Relaxed structures from a DFT study of interstitial O at the coincidence interface of B20 CoSi(001) with Ti-terminated TiN(111)

They can include metastable forms and reference structures, such as a clean host or a free molecule. Learned potentials proposed many of the starting structures, and made any amorphous part.

A slab (Co72N45OSi72Ti60, net moment 8.1 μB), relaxed in r2SCAN with the first 54 atoms held:
250
Lattice="8.7644 0 0 -4.3822 13.1466 0 0 0 34.04" pbc="T T F"
N 2.917 3.534 12.516
N 0.014 3.611 12.501
N -1.472 6.168 12.519
N 1.44 6.208 12.533
N 4.38 0.949 12.618
N 1.45 0.997 12.553
N 7.294 0.954 12.572
N 5.823 3.569 12.569
N 4.365 6.162 12.551
N -0.006 8.824 12.609
N 2.901 8.774 12.597
N 5.819 8.817 12.614
N -1.475 11.44 12.634
N 4.403 11.509 12.608
N 1.457 11.472 12.668
Ti 7.329 2.768 13.596
Ti 2.895 5.268 13.582
Ti 2.973 10.552 13.641
Ti 0.004 0.122 13.714
Ti 2.877 0.099 13.688
Ti -0.015 5.352 13.735
Ti -1.472 7.897 13.672
Ti 5.854 0.094 13.85
Ti 4.371 2.693 13.777
Ti 1.453 2.789 13.754
Ti 5.835 5.296 13.75
Ti 1.444 7.903 13.841
Ti 4.337 7.865 13.765
Ti -2.953 10.542 13.784
Ti -0.01 10.596 13.877
Si 2.731 1.835 15.731
Co -0.924 4.048 15.664
Co 3.558 4.154 15.66
Si 2.69 6.474 15.738
Si 6.923 1.785 15.807
Si -1.687 6.347 15.753
Co -0.784 8.612 15.798
Co 3.519 8.699 15.791
Co -0.718 12.825 15.825
Co 3.406 12.785 15.813
Si -1.666 10.73 15.935
Si 2.469 10.727 15.968
Si 1.313 4.169 16.13
Si -3.056 12.839 16.119
Si 5.69 4.057 16.34
Si 5.723 8.518 16.328
Co 0.435 1.923 16.429
Co 0.453 6.366 16.543
Co 4.849 6.366 16.525
Si 1.326 8.508 16.544
Co 4.838 10.729 16.612
Si 1.307 12.811 16.645
Co 4.795 1.92 16.656
Co 0.402 10.696 16.824
O 4.373 0.965 5.389
Ti 4.374 2.633 6.432
Ti -0.01 0.085 6.542
Ti 2.961 0.108 6.457
Ti 5.786 0.111 6.457
Ti 1.434 2.73 6.531
Ti 7.314 2.732 6.535
Ti 2.918 5.334 6.514
Ti 5.828 5.337 6.515
Ti -0.01 5.356 6.509
Ti -1.472 7.99 6.518
Ti 1.451 7.992 6.518
Ti 4.374 7.993 6.514
Ti -2.921 10.622 6.539
Ti 2.903 10.625 6.543
Ti -0.011 10.587 6.554
N 2.913 1.83 7.637
N 5.836 1.831 7.639
N -1.474 4.472 7.637
N 1.454 4.472 7.637
N 4.373 4.473 7.626
N -0.011 7.104 7.641
N 2.913 7.102 7.632
N 5.832 7.103 7.636
N -0.01 1.824 7.652
N -1.473 9.729 7.668
N 1.454 9.73 7.669
N 4.371 9.731 7.652
N 2.917 12.35 7.652
N -2.935 12.35 7.651
N -0.008 12.351 7.652
Ti -0.013 3.583 8.846
Ti 2.928 3.589 8.838
Ti 5.821 3.585 8.835
Ti -1.473 6.214 8.847
Ti 1.455 6.215 8.836
Ti 4.37 6.221 8.843
Ti 1.452 0.939 8.854
Ti 4.373 0.943 8.856
Ti 7.295 0.934 8.857
Ti -2.931 8.848 8.872
Ti -0.01 8.844 8.877
Ti 2.91 8.843 8.869
Ti -1.472 11.479 8.883
Ti 1.458 11.475 8.882
Ti 4.373 11.467 8.875
N -0.009 0.073 10.124
N 2.922 0.062 10.126
N 5.828 0.066 10.137
N 1.461 2.702 10.094
N 4.378 2.696 10.097
N 7.286 2.702 10.096
N -0.01 5.348 10.095
N 2.915 5.335 10.085
N 5.83 5.338 10.092
N -1.476 7.967 10.122
N 1.448 7.972 10.125
N 4.372 7.967 10.12
N -2.928 10.591 10.139
N 2.907 10.59 10.14
N -0.009 10.593 10.15
Ti 0.006 1.83 11.34
Ti 1.438 4.447 11.306
Ti 4.392 4.442 11.345
Ti -1.482 4.471 11.342
Ti 2.917 1.825 11.352
Ti 5.828 1.812 11.353
Ti -0.004 7.092 11.364
Ti 2.905 7.094 11.362
Ti 5.819 7.079 11.368
Ti -1.464 9.725 11.415
Ti 1.437 9.723 11.42
Ti 4.372 9.712 11.392
Ti -2.937 12.325 11.365
Ti 0.008 12.326 11.435
Ti 2.908 12.356 11.401
Co 2.559 0.957 17.848
Co -1.782 5.374 17.844
Co 2.594 5.376 17.804
Co 7.019 0.998 17.944
Si -0.875 3.223 17.88
Si 3.455 3.244 17.884
Si -0.892 7.61 17.942
Si 3.506 7.627 17.928
Co -1.811 9.732 17.966
Co 2.615 9.761 18.011
Si -0.923 12.005 18.041
Si 3.508 11.985 18.012
Si 0.465 1.039 18.705
Si 0.474 5.404 18.676
Si 4.842 5.405 18.677
Si 4.835 1.047 18.78
Co 1.345 3.16 18.759
Co 5.74 3.175 18.788
Co 1.358 7.539 18.812
Co 5.729 7.533 18.801
Si 4.842 9.792 18.774
Si 0.469 9.78 18.858
Co -3.042 11.93 18.859
Co 1.355 11.947 18.903
Co -0.843 4.101 20.045
Co 3.521 4.099 20.038
Si 2.643 1.868 20.125
Si 7.047 1.875 20.143
Si -1.723 6.219 20.118
Si 2.663 6.223 20.113
Co -0.863 8.45 20.109
Co 3.536 8.457 20.106
Co -0.87 12.882 20.125
Co 3.545 12.879 20.124
Si -1.733 10.612 20.186
Si 2.669 10.622 20.197
Si 1.29 4.048 20.924
Si 5.668 4.051 20.927
Co 0.422 1.917 21.005
Co 4.791 1.917 21.004
Co 0.418 6.274 20.99
Co 4.796 6.272 20.985
Si 1.294 8.407 20.974
Si 5.672 8.41 20.965
Co 0.409 10.665 21.047
Co 4.801 10.666 21.037
Si -3.101 12.819 20.985
Si 1.28 12.822 20.998
Co 2.601 0.998 22.291
Co 6.987 0.998 22.29
Si -0.903 3.233 22.323
Si 3.475 3.233 22.323
Co -1.778 5.36 22.272
Co 2.604 5.361 22.271
Si -0.902 7.592 22.341
Si 3.483 7.593 22.34
Co -1.782 9.737 22.307
Co 2.604 9.738 22.307
Si -0.91 11.993 22.36
Si 3.48 11.994 22.358
Si 0.467 5.412 23.137
Si 4.849 5.412 23.137
Si 0.463 1.042 23.152
Si 4.845 1.044 23.153
Co 1.336 3.181 23.198
Co 5.718 3.181 23.195
Co 1.335 7.551 23.21
Co 5.717 7.551 23.209
Si 0.467 9.793 23.169
Si 4.85 9.794 23.166
Co -3.048 11.945 23.223
Co 1.334 11.945 23.221
Co -0.844 4.105 24.475
Co 3.537 4.106 24.474
Si -1.735 6.238 24.547
Si 2.648 6.239 24.548
Co -0.844 8.48 24.488
Co 3.538 8.481 24.488
Co -0.845 12.875 24.491
Co 3.538 12.874 24.491
Si 2.645 1.867 24.553
Si 7.028 1.867 24.552
Si -1.736 10.624 24.563
Si 2.647 10.625 24.562
Co 0.399 1.89 25.377
Co 4.781 1.89 25.376
Si 1.28 4.041 25.362
Si 5.662 4.041 25.36
Co 0.399 6.266 25.372
Co 4.782 6.265 25.372
Si 1.282 8.418 25.371
Si 5.664 8.419 25.371
Co 0.399 10.649 25.385
Co 4.781 10.649 25.385
Si -3.103 12.807 25.375
Si 1.279 12.807 25.375
Co 2.64 0.958 26.657
Co 7.022 0.958 26.656
Co -1.741 5.334 26.65
Co 2.641 5.335 26.65
Co -1.741 9.716 26.661
Co 2.641 9.716 26.661
Si -0.87 3.192 26.917
Si 3.513 3.192 26.917
Si -0.869 7.568 26.918
Si 3.514 7.568 26.918
Si -0.871 11.956 26.923
Si 3.511 11.956 26.922
Si 0.497 0.959 27.541
Si 4.88 0.959 27.541
Co 1.319 3.132 27.491
Co 5.701 3.132 27.49
Si 0.499 5.338 27.535
Si 4.881 5.337 27.535
Co 1.319 7.509 27.494
Co 5.701 7.509 27.494
Si 0.499 9.717 27.545
Si 4.882 9.717 27.545
Co -3.065 11.895 27.498
Co 1.317 11.895 27.498

A slab (Co72N45OSi72Ti60, net moment 8.7 μB), relaxed in r2SCAN with the first 54 atoms held:
250
Lattice="8.7644 0 0 -4.3822 13.1466 0 0 0 34.04" pbc="T T F"
N 2.917 3.534 12.516
N 0.014 3.611 12.501
N -1.472 6.168 12.519
N 1.44 6.208 12.533
N 4.38 0.949 12.618
N 1.45 0.997 12.553
N 7.294 0.954 12.572
N 5.823 3.569 12.569
N 4.365 6.162 12.551
N -0.006 8.824 12.609
N 2.901 8.774 12.597
N 5.819 8.817 12.614
N -1.475 11.44 12.634
N 4.403 11.509 12.608
N 1.457 11.472 12.668
Ti 7.329 2.768 13.596
Ti 2.895 5.268 13.582
Ti 2.973 10.552 13.641
Ti 0.004 0.122 13.714
Ti 2.877 0.099 13.688
Ti -0.015 5.352 13.735
Ti -1.472 7.897 13.672
Ti 5.854 0.094 13.85
Ti 4.371 2.693 13.777
Ti 1.453 2.789 13.754
Ti 5.835 5.296 13.75
Ti 1.444 7.903 13.841
Ti 4.337 7.865 13.765
Ti -2.953 10.542 13.784
Ti -0.01 10.596 13.877
Si 2.731 1.835 15.731
Co -0.924 4.048 15.664
Co 3.558 4.154 15.66
Si 2.69 6.474 15.738
Si 6.923 1.785 15.807
Si -1.687 6.347 15.753
Co -0.784 8.612 15.798
Co 3.519 8.699 15.791
Co -0.718 12.825 15.825
Co 3.406 12.785 15.813
Si -1.666 10.73 15.935
Si 2.469 10.727 15.968
Si 1.313 4.169 16.13
Si -3.056 12.839 16.119
Si 5.69 4.057 16.34
Si 5.723 8.518 16.328
Co 0.435 1.923 16.429
Co 0.453 6.366 16.543
Co 4.849 6.366 16.525
Si 1.326 8.508 16.544
Co 4.838 10.729 16.612
Si 1.307 12.811 16.645
Co 4.795 1.92 16.656
Co 0.402 10.696 16.824
O -1.469 9.73 5.343
Ti -0.001 0.066 6.528
Ti 2.912 0.087 6.542
Ti 5.827 0.066 6.531
Ti 1.45 2.716 6.505
Ti 4.375 2.716 6.507
Ti 7.296 2.721 6.508
Ti -0.014 5.379 6.504
Ti 2.912 5.357 6.504
Ti 5.839 5.381 6.508
Ti 1.452 7.981 6.538
Ti 4.372 7.981 6.538
Ti -1.471 8.088 6.452
Ti -2.859 10.559 6.468
Ti -0.081 10.56 6.471
Ti 2.913 10.597 6.536
N -0.012 1.827 7.628
N 2.916 1.832 7.635
N 5.836 1.826 7.632
N -1.472 4.475 7.619
N 1.449 4.469 7.619
N 4.377 4.47 7.619
N -0.017 7.115 7.638
N 2.913 7.102 7.638
N 5.839 7.115 7.641
N 1.448 9.731 7.652
N 4.375 9.73 7.65
N -2.926 12.344 7.656
N -0.011 12.345 7.658
N 2.911 12.341 7.652
N -1.469 9.737 7.795
Ti -0.015 3.584 8.829
Ti 2.918 3.579 8.835
Ti 5.834 3.578 8.832
Ti -1.471 6.227 8.836
Ti 1.46 6.211 8.835
Ti 4.364 6.208 8.842
Ti 7.294 0.946 8.853
Ti 1.453 0.962 8.854
Ti 4.375 0.954 8.863
Ti 0.009 8.835 8.885
Ti 2.91 8.835 8.87
Ti 5.816 8.837 8.886
Ti -1.464 11.498 8.897
Ti 1.445 11.458 8.866
Ti 4.38 11.46 8.858
N -0.009 0.072 10.121
N 2.921 0.069 10.129
N 5.829 0.066 10.133
N 1.455 2.705 10.092
N 4.38 2.699 10.096
N 7.291 2.704 10.092
N -0.011 5.347 10.088
N 2.915 5.331 10.086
N 5.832 5.339 10.089
N -1.474 7.963 10.124
N 1.449 7.971 10.129
N 4.371 7.966 10.124
N -2.932 10.593 10.145
N 2.909 10.589 10.136
N -0.005 10.592 10.157
Ti 0.005 1.83 11.339
Ti 1.438 4.446 11.303
Ti 4.392 4.442 11.344
Ti -1.482 4.471 11.339
Ti 2.917 1.821 11.355
Ti 5.828 1.813 11.357
Ti -0.005 7.09 11.365
Ti 2.906 7.095 11.361
Ti 5.82 7.075 11.37
Ti -1.464 9.723 11.413
Ti 1.438 9.725 11.424
Ti 4.37 9.719 11.398
Ti -2.941 12.326 11.367
Ti 0.011 12.325 11.439
Ti 2.908 12.356 11.398
Co 2.559 0.958 17.848
Co -1.782 5.374 17.844
Co 2.593 5.376 17.804
Co 7.02 0.998 17.944
Si -0.875 3.223 17.88
Si 3.455 3.244 17.884
Si -0.892 7.61 17.942
Si 3.506 7.627 17.928
Co -1.811 9.732 17.966
Co 2.615 9.761 18.011
Si -0.923 12.005 18.041
Si 3.509 11.985 18.012
Si 0.465 1.039 18.705
Si 0.474 5.404 18.676
Si 4.842 5.405 18.677
Si 4.835 1.047 18.78
Co 1.345 3.16 18.759
Co 5.74 3.175 18.788
Co 1.358 7.539 18.812
Co 5.729 7.533 18.801
Si 4.842 9.792 18.774
Si 0.469 9.78 18.858
Co -3.042 11.93 18.859
Co 1.355 11.947 18.903
Co -0.842 4.101 20.045
Co 3.521 4.099 20.038
Si 2.643 1.868 20.125
Si 7.047 1.874 20.143
Si -1.723 6.219 20.118
Si 2.663 6.223 20.113
Co -0.863 8.45 20.109
Co 3.536 8.457 20.106
Co -0.87 12.882 20.125
Co 3.545 12.879 20.124
Si -1.733 10.612 20.186
Si 2.669 10.622 20.197
Si 1.29 4.048 20.925
Si 5.669 4.051 20.927
Co 0.422 1.917 21.005
Co 4.791 1.917 21.004
Co 0.418 6.274 20.99
Co 4.796 6.272 20.985
Si 1.294 8.407 20.974
Si 5.672 8.41 20.965
Co 0.41 10.665 21.047
Co 4.801 10.665 21.037
Si -3.101 12.819 20.985
Si 1.281 12.822 20.998
Co 2.602 0.998 22.291
Co 6.987 0.998 22.29
Si -0.902 3.233 22.323
Si 3.475 3.233 22.323
Co -1.778 5.36 22.272
Co 2.604 5.361 22.271
Si -0.902 7.592 22.341
Si 3.483 7.593 22.34
Co -1.782 9.737 22.307
Co 2.604 9.738 22.307
Si -0.91 11.993 22.36
Si 3.48 11.994 22.358
Si 0.468 5.412 23.137
Si 4.849 5.412 23.137
Si 0.464 1.042 23.152
Si 4.845 1.043 23.153
Co 1.336 3.181 23.198
Co 5.718 3.181 23.195
Co 1.335 7.551 23.21
Co 5.717 7.551 23.209
Si 0.468 9.793 23.169
Si 4.85 9.793 23.166
Co -3.048 11.945 23.223
Co 1.335 11.945 23.221
Co -0.844 4.105 24.475
Co 3.537 4.106 24.474
Si -1.734 6.238 24.547
Si 2.648 6.239 24.548
Co -0.844 8.48 24.488
Co 3.538 8.481 24.488
Co -0.845 12.874 24.491
Co 3.538 12.874 24.491
Si 2.645 1.867 24.553
Si 7.028 1.867 24.552
Si -1.735 10.624 24.563
Si 2.648 10.625 24.562
Co 0.399 1.89 25.377
Co 4.781 1.89 25.376
Si 1.28 4.041 25.362
Si 5.662 4.041 25.36
Co 0.4 6.265 25.372
Co 4.782 6.265 25.372
Si 1.282 8.418 25.371
Si 5.664 8.418 25.371
Co 0.399 10.649 25.385
Co 4.782 10.649 25.385
Si -3.103 12.807 25.375
Si 1.28 12.807 25.375
Co 2.64 0.957 26.657
Co 7.022 0.957 26.656
Co -1.741 5.334 26.65
Co 2.642 5.334 26.65
Co -1.741 9.716 26.661
Co 2.641 9.716 26.661
Si -0.869 3.192 26.917
Si 3.513 3.192 26.917
Si -0.868 7.568 26.918
Si 3.514 7.568 26.918
Si -0.871 11.956 26.923
Si 3.511 11.956 26.922
Si 0.498 0.959 27.541
Si 4.88 0.959 27.541
Co 1.319 3.132 27.491
Co 5.701 3.132 27.49
Si 0.499 5.337 27.535
Si 4.882 5.337 27.535
Co 1.32 7.509 27.494
Co 5.702 7.509 27.494
Si 0.5 9.717 27.545
Si 4.882 9.717 27.545
Co -3.065 11.895 27.498
Co 1.317 11.895 27.498

A slab (Co72N45OSi72Ti60, net moment 9.2 μB), relaxed in r2SCAN with the first 54 atoms held:
250
Lattice="8.7644 0 0 -4.3822 13.1466 0 0 0 34.04" pbc="T T F"
N 2.917 3.534 12.516
N 0.014 3.611 12.501
N -1.472 6.168 12.519
N 1.44 6.208 12.533
N 4.38 0.949 12.618
N 1.45 0.997 12.553
N 7.294 0.954 12.572
N 5.823 3.569 12.569
N 4.365 6.162 12.551
N -0.006 8.824 12.609
N 2.901 8.774 12.597
N 5.819 8.817 12.614
N -1.475 11.44 12.634
N 4.403 11.509 12.608
N 1.457 11.472 12.668
Ti 7.329 2.768 13.596
Ti 2.895 5.268 13.582
Ti 2.973 10.552 13.641
Ti 0.004 0.122 13.714
Ti 2.877 0.099 13.688
Ti -0.015 5.352 13.735
Ti -1.472 7.897 13.672
Ti 5.854 0.094 13.85
Ti 4.371 2.693 13.777
Ti 1.453 2.789 13.754
Ti 5.835 5.296 13.75
Ti 1.444 7.903 13.841
Ti 4.337 7.865 13.765
Ti -2.953 10.542 13.784
Ti -0.01 10.596 13.877
Si 2.731 1.835 15.731
Co -0.924 4.048 15.664
Co 3.558 4.154 15.66
Si 2.69 6.474 15.738
Si 6.923 1.785 15.807
Si -1.687 6.347 15.753
Co -0.784 8.612 15.798
Co 3.519 8.699 15.791
Co -0.718 12.825 15.825
Co 3.406 12.785 15.813
Si -1.666 10.73 15.935
Si 2.469 10.727 15.968
Si 1.313 4.169 16.13
Si -3.056 12.839 16.119
Si 5.69 4.057 16.34
Si 5.723 8.518 16.328
Co 0.435 1.923 16.429
Co 0.453 6.366 16.543
Co 4.849 6.366 16.525
Si 1.326 8.508 16.544
Co 4.838 10.729 16.612
Si 1.307 12.811 16.645
Co 4.795 1.92 16.656
Co 0.402 10.696 16.824
Ti -0.01 0.081 6.525
Ti 2.912 0.08 6.526
Ti 5.834 0.082 6.527
Ti 1.451 2.716 6.505
Ti 4.373 2.715 6.508
Ti 7.296 2.717 6.51
Ti -0.01 5.357 6.502
Ti 2.911 5.357 6.504
Ti 5.835 5.36 6.505
Ti -1.471 7.991 6.52
Ti 1.449 7.992 6.52
Ti 4.374 7.991 6.52
Ti -2.931 10.608 6.531
Ti -0.011 10.608 6.534
Ti 2.912 10.61 6.536
N -0.01 1.831 7.635
N 2.916 1.831 7.636
N 5.833 1.831 7.638
N -1.472 4.468 7.623
N 1.453 4.468 7.624
N 4.373 4.469 7.624
N -0.011 7.105 7.639
N 2.912 7.104 7.637
N 5.833 7.106 7.642
N -1.47 9.73 7.661
N 1.451 9.73 7.662
N 4.371 9.729 7.66
N 2.91 12.35 7.658
N -2.928 12.35 7.658
N -0.009 12.35 7.66
Ti -0.012 3.582 8.833
Ti 2.917 3.58 8.838
Ti 5.832 3.575 8.835
Ti -1.471 6.214 8.844
Ti 1.453 6.214 8.834
Ti 4.37 6.211 8.841
Ti 4.373 0.946 8.862
Ti 7.293 0.949 8.858
Ti 1.454 0.953 8.853
Ti -2.93 8.847 8.875
Ti -0.011 8.845 8.874
Ti 2.909 8.843 8.872
Ti -1.464 11.472 8.884
Ti 1.45 11.469 8.883
Ti 4.373 11.471 8.874
N -0.009 0.074 10.124
N 2.921 0.064 10.126
N 5.829 0.068 10.136
N 1.457 2.704 10.092
N 4.378 2.697 10.097
N 7.291 2.704 10.094
N -0.01 5.345 10.091
N 2.914 5.334 10.084
N 5.83 5.337 10.091
N -1.475 7.966 10.121
N 1.448 7.971 10.124
N 4.372 7.966 10.118
N -2.929 10.59 10.139
N 2.908 10.589 10.14
N -0.009 10.589 10.151
Ti 0.006 1.829 11.339
Ti 1.438 4.448 11.306
Ti 4.392 4.443 11.346
Ti -1.482 4.471 11.341
Ti 2.917 1.825 11.356
Ti 5.827 1.812 11.358
Ti -0.004 7.092 11.362
Ti 2.906 7.094 11.361
Ti 5.819 7.078 11.368
Ti -1.464 9.723 11.417
Ti 1.437 9.722 11.421
Ti 4.372 9.714 11.395
Ti -2.937 12.325 11.366
Ti 0.008 12.326 11.438
Ti 2.908 12.355 11.401
Co 2.56 0.957 17.848
Co -1.782 5.374 17.844
Co 2.593 5.376 17.804
Co 7.02 0.998 17.944
Si -0.874 3.224 17.879
Si 3.455 3.244 17.883
Si -0.892 7.611 17.942
Si 3.506 7.627 17.928
Co -1.811 9.732 17.966
Co 2.615 9.761 18.011
Si -0.923 12.005 18.042
Si 3.508 11.985 18.012
Si 0.466 1.039 18.705
Si 0.474 5.404 18.676
Si 4.842 5.406 18.677
Si 4.835 1.046 18.78
Co 1.346 3.159 18.76
Co 5.741 3.175 18.787
Co 1.358 7.54 18.812
Co 5.729 7.534 18.801
Si 4.841 9.793 18.774
Si 0.468 9.78 18.858
Co -3.042 11.93 18.86
Co 1.355 11.947 18.903
Co -0.841 4.101 20.045
Co 3.522 4.099 20.038
Si 2.645 1.867 20.125
Si 7.049 1.875 20.141
Si -1.723 6.219 20.117
Si 2.663 6.223 20.112
Co -0.865 8.451 20.109
Co 3.535 8.458 20.106
Co -0.871 12.881 20.127
Co 3.547 12.878 20.124
Si -1.734 10.613 20.188
Si 2.669 10.622 20.198
Si 1.29 4.048 20.924
Si 5.671 4.05 20.927
Co 0.423 1.917 21.003
Co 4.794 1.918 21.004
Co 0.418 6.274 20.99
Co 4.796 6.271 20.985
Si 1.294 8.409 20.973
Si 5.67 8.412 20.965
Co 0.408 10.666 21.047
Co 4.802 10.666 21.038
Si -3.1 12.818 20.988
Si 1.28 12.822 20.996
Co 2.603 0.998 22.29
Co 6.984 0.999 22.286
Si -0.902 3.23 22.325
Si 3.48 3.233 22.322
Co -1.778 5.358 22.271
Co 2.606 5.36 22.27
Si -0.905 7.593 22.336
Si 3.483 7.595 22.338
Co -1.79 9.743 22.312
Co 2.603 9.74 22.311
Si -0.913 11.993 22.365
Si 3.477 11.992 22.354
Si 0.467 5.41 23.135
Si 4.852 5.412 23.135
Si 0.466 1.049 23.15
Si 4.849 1.041 23.154
Co 1.34 3.182 23.199
Co 5.723 3.176 23.2
Co 5.713 7.55 23.202
Co 1.336 7.55 23.203
Si 0.465 9.794 23.165
Si 4.844 9.8 23.178
Co -3.057 11.937 23.243
Co 1.337 11.946 23.215
Si 2.657 1.871 24.543
Co -0.846 4.102 24.475
Co 3.546 4.112 24.47
Si -1.736 6.236 24.543
Si 2.651 6.242 24.543
Co -0.857 8.478 24.474
Co 3.55 8.484 24.487
Co -0.838 12.878 24.492
Co 3.546 12.879 24.466
Si 7.027 1.852 24.579
Si -1.748 10.629 24.576
Si 2.655 10.634 24.572
Co 0.397 1.9 25.377
Co 4.797 1.885 25.374
Si 1.284 4.05 25.355
Si 5.668 4.039 25.362
Co 0.394 6.261 25.362
Co 4.785 6.274 25.379
Si 1.262 8.407 25.353
Si 5.677 8.416 25.355
Co 0.394 10.644 25.367
Si -3.116 12.831 25.391
Si 1.304 12.804 25.374
Co 4.76 10.687 25.475
Co 2.668 0.987 26.642
Co -1.74 5.335 26.649
Co 2.65 5.342 26.644
Co 2.598 9.673 26.628
Co 7.077 0.89 26.725
Co -1.775 9.727 26.661
Si -0.85 3.191 26.943
Si 3.533 3.206 26.906
Si -0.881 7.58 26.908
Si 3.501 7.558 26.935
Si -0.85 11.973 26.853
Si 3.52 11.821 27.225
Si 0.545 1.034 27.55
Si 4.9 0.954 27.535
Co 5.719 3.125 27.489
Co 1.347 3.171 27.482
Si 0.5 5.344 27.527
Si 4.886 5.335 27.537
Co 1.302 7.503 27.479
Co 5.697 7.508 27.513
Si 0.461 9.706 27.526
Co 1.299 11.875 27.482
Co -2.954 12.009 27.549
Si 4.859 9.651 27.576
O 4.426 10.993 28.575
